Relaxed structures from a DFT study of H2O adsorbed on zinc-blende ZnS(110), with one H2S for each top Zn, a third of them split into SH and H

They can include metastable forms and reference structures, such as a clean host or a free molecule. Learned potentials proposed many of the starting structures, and made any amorphous part.

A slab (H14OS36Zn30), relaxed in r2SCAN+rVV10 with the first 24 atoms held:
81
Lattice="11.3905 0 0 0 10.7391 0 0 0 27" pbc="T T F"
S 1.895 3.932 5.009
S 5.694 3.935 5.002
S 9.492 3.94 5
S 1.895 9.301 5.009
S 5.688 9.309 5
S 9.487 9.304 5.002
Zn 0.001 4.998 5.58
Zn 3.793 4.993 5.576
Zn 7.592 4.996 5.572
Zn 3.789 10.368 5.58
Zn 7.589 10.366 5.572
Zn 11.387 10.363 5.576
Zn 5.689 2.686 6.943
Zn 9.492 2.686 6.937
Zn 5.689 8.055 6.937
Zn 9.491 8.056 6.943
Zn 1.89 2.691 6.958
Zn 1.901 8.06 6.958
S 3.791 1.343 7.074
S 7.591 1.341 7.067
S 11.386 1.336 7.069
S -0.001 6.712 7.073
S 3.794 6.706 7.069
S 7.59 6.71 7.067
S 1.894 3.998 8.93
S 5.709 4.015 8.898
S 9.49 3.993 8.921
S 1.883 9.386 8.904
S 5.688 9.362 8.921
S 9.489 9.363 8.927
Zn 3.789 5.344 8.973
Zn 7.616 5.37 8.976
Zn 11.384 5.354 8.988
Zn 3.802 10.719 8.979
Zn 7.588 10.715 8.974
Zn 11.364 10.734 8.977
Zn 5.692 2.622 10.738
Zn 1.892 7.976 10.73
S 11.389 1.354 10.845
S 3.8 6.701 10.842
S 7.601 6.747 10.838
S 3.786 1.338 10.851
S 7.588 1.299 10.879
Zn 1.899 2.746 10.903
Zn 9.465 2.7 10.864
S 11.382 6.666 10.903
Zn 5.679 8.104 10.89
Zn 9.526 8.091 10.885
S 5.605 4.186 12.537
Zn 7.702 5.32 12.624
S 1.978 9.505 12.563
Zn 11.346 5.133 12.695
Zn 7.631 10.541 12.675
Zn 11.305 10.696 12.658
Zn 4.03 0.084 12.789
S 9.422 3.877 12.835
Zn 3.494 5.453 12.79
S 1.849 3.885 12.878
S 5.725 9.29 12.86
S 9.547 9.285 12.867
H 5.594 3.395 13.626
H 2.076 8.632 13.597
H 8.216 2.312 14.136
H 10.66 7.609 14.156
H 4.293 7.702 14.249
H 6.637 7.457 14.263
S 7.711 1.179 14.717
S 0.211 1.285 14.687
H 1.592 1.36 14.681
S 3.897 1.419 14.667
H 6.403 1.561 14.658
S 11.191 6.495 14.741
S 7.567 6.564 14.698
S 3.435 6.749 14.676
H 1.093 6.931 14.684
H 6.669 5.691 15.241
H 0.204 0.211 15.5
H 4.223 0.431 15.522
H 4.652 5.091 15.779
H 4.955 3.587 15.856
O 5.355 4.455 16.004

A slab (H14OS36Zn30), relaxed in r2SCAN+rVV10 with the first 24 atoms held:
81
Lattice="11.3905 0 0 0 10.7391 0 0 0 27" pbc="T T F"
S 1.895 3.932 5.009
S 5.694 3.935 5.002
S 9.492 3.94 5
S 1.895 9.301 5.009
S 5.688 9.309 5
S 9.487 9.304 5.002
Zn 0.001 4.998 5.58
Zn 3.793 4.993 5.576
Zn 7.592 4.996 5.572
Zn 3.789 10.368 5.58
Zn 7.589 10.366 5.572
Zn 11.387 10.363 5.576
Zn 5.689 2.686 6.943
Zn 9.492 2.686 6.937
Zn 5.689 8.055 6.937
Zn 9.491 8.056 6.943
Zn 1.89 2.691 6.958
Zn 1.901 8.06 6.958
S 3.791 1.343 7.074
S 7.591 1.341 7.067
S 11.386 1.336 7.069
S -0.001 6.712 7.073
S 3.794 6.706 7.069
S 7.59 6.71 7.067
S 1.898 4.002 8.928
S 5.703 4.017 8.898
S 9.49 4.004 8.912
S 1.883 9.378 8.917
S 5.691 9.362 8.916
S 9.489 9.356 8.928
Zn 3.789 5.355 8.985
Zn 7.61 5.367 8.972
Zn 11.389 5.354 8.984
Zn 3.8 10.714 8.977
Zn 7.594 10.715 8.973
Zn 11.364 10.731 8.976
Zn 5.694 2.617 10.731
S 3.789 1.339 10.845
S 11.374 1.382 10.822
S 7.591 6.715 10.85
Zn 1.894 7.975 10.761
S 7.604 1.318 10.864
Zn 1.905 2.74 10.892
Zn 9.463 2.738 10.866
S 3.8 6.693 10.874
S 11.385 6.663 10.897
Zn 5.686 8.092 10.874
Zn 9.512 8.069 10.879
S 1.954 9.558 12.542
S 5.622 4.13 12.571
Zn 11.267 10.712 12.622
Zn 11.376 5.16 12.698
Zn 7.687 5.326 12.681
Zn 7.662 10.56 12.654
Zn 4.027 0.108 12.801
Zn 3.559 5.429 12.832
S 5.743 9.323 12.81
S 9.544 9.261 12.848
S 1.875 3.888 12.871
S 9.445 3.912 12.852
H 5.505 3.286 13.622
H 1.937 8.868 13.701
H 6.924 7.793 14.008
H 8.335 2.302 14.119
H 4.258 7.741 14.139
H 0.937 2.17 14.229
H 10.89 7.669 14.202
S 11.347 1.311 14.643
H 6.488 1.635 14.596
S 7.77 1.193 14.694
S 4.014 1.331 14.733
S 11.35 6.511 14.747
S 3.69 6.676 14.747
S 7.424 6.696 14.668
H 1.287 6.848 14.683
H 6.15 6.296 14.957
H 0.791 0.469 15.292
H 4.766 0.437 15.402
H 2.738 10.191 15.665
O 2.028 9.556 15.854
H 2.477 8.722 16.043

A slab (H14OS36Zn30), relaxed in r2SCAN+rVV10 with the first 24 atoms held:
81
Lattice="11.3905 0 0 0 10.7391 0 0 0 27" pbc="T T F"
S 1.895 3.932 5.009
S 5.694 3.935 5.002
S 9.492 3.94 5
S 1.895 9.301 5.009
S 5.688 9.309 5
S 9.487 9.304 5.002
Zn 0.001 4.998 5.58
Zn 3.793 4.993 5.576
Zn 7.592 4.996 5.572
Zn 3.789 10.368 5.58
Zn 7.589 10.366 5.572
Zn 11.387 10.363 5.576
Zn 5.689 2.686 6.943
Zn 9.492 2.686 6.937
Zn 5.689 8.055 6.937
Zn 9.491 8.056 6.943
Zn 1.89 2.691 6.958
Zn 1.901 8.06 6.958
S 3.791 1.343 7.074
S 7.591 1.341 7.067
S 11.386 1.336 7.069
S -0.001 6.712 7.073
S 3.794 6.706 7.069
S 7.59 6.71 7.067
S 1.898 4 8.93
S 5.703 4.016 8.898
S 9.491 4.003 8.914
S 1.883 9.382 8.912
S 5.691 9.364 8.915
S 9.489 9.357 8.928
Zn -0.001 5.354 8.985
Zn 3.788 5.354 8.984
Zn 7.611 5.365 8.971
Zn 3.8 10.717 8.978
Zn 7.594 10.716 8.974
Zn 11.363 10.734 8.978
Zn 5.692 2.621 10.736
S 3.788 1.34 10.848
S 11.376 1.379 10.83
S 7.592 6.715 10.847
Zn 1.896 7.979 10.752
S 7.602 1.32 10.866
Zn 1.904 2.744 10.899
Zn 9.464 2.736 10.868
S 3.8 6.695 10.87
S 11.389 6.663 10.898
Zn 5.687 8.091 10.871
Zn 9.514 8.066 10.875
S 1.961 9.555 12.541
S 5.614 4.139 12.575
Zn 11.268 10.704 12.626
Zn 11.375 5.157 12.7
Zn 7.684 5.327 12.679
Zn 7.666 10.562 12.656
Zn 4.036 0.11 12.803
Zn 3.546 5.44 12.833
S 5.748 9.322 12.808
S 9.543 9.255 12.845
S 1.875 3.889 12.88
S 9.442 3.913 12.852
H 5.499 3.291 13.623
H 1.957 8.808 13.664
H 6.906 7.794 14.005
H 8.356 2.298 14.116
H 4.267 7.759 14.122
H 10.856 7.663 14.196
H 0.985 2.09 14.289
H 6.503 1.646 14.59
S 7.783 1.194 14.693
S 11.359 1.263 14.668
S 4.036 1.352 14.723
S 11.328 6.512 14.749
S 3.66 6.716 14.733
S 7.426 6.705 14.664
H 1.26 6.865 14.683
H 6.164 6.29 14.972
H 0.761 0.362 15.297
H 4.781 0.46 15.402
H 2.755 10.266 15.7
O 2.046 9.643 15.927
H 2.476 8.779 15.989
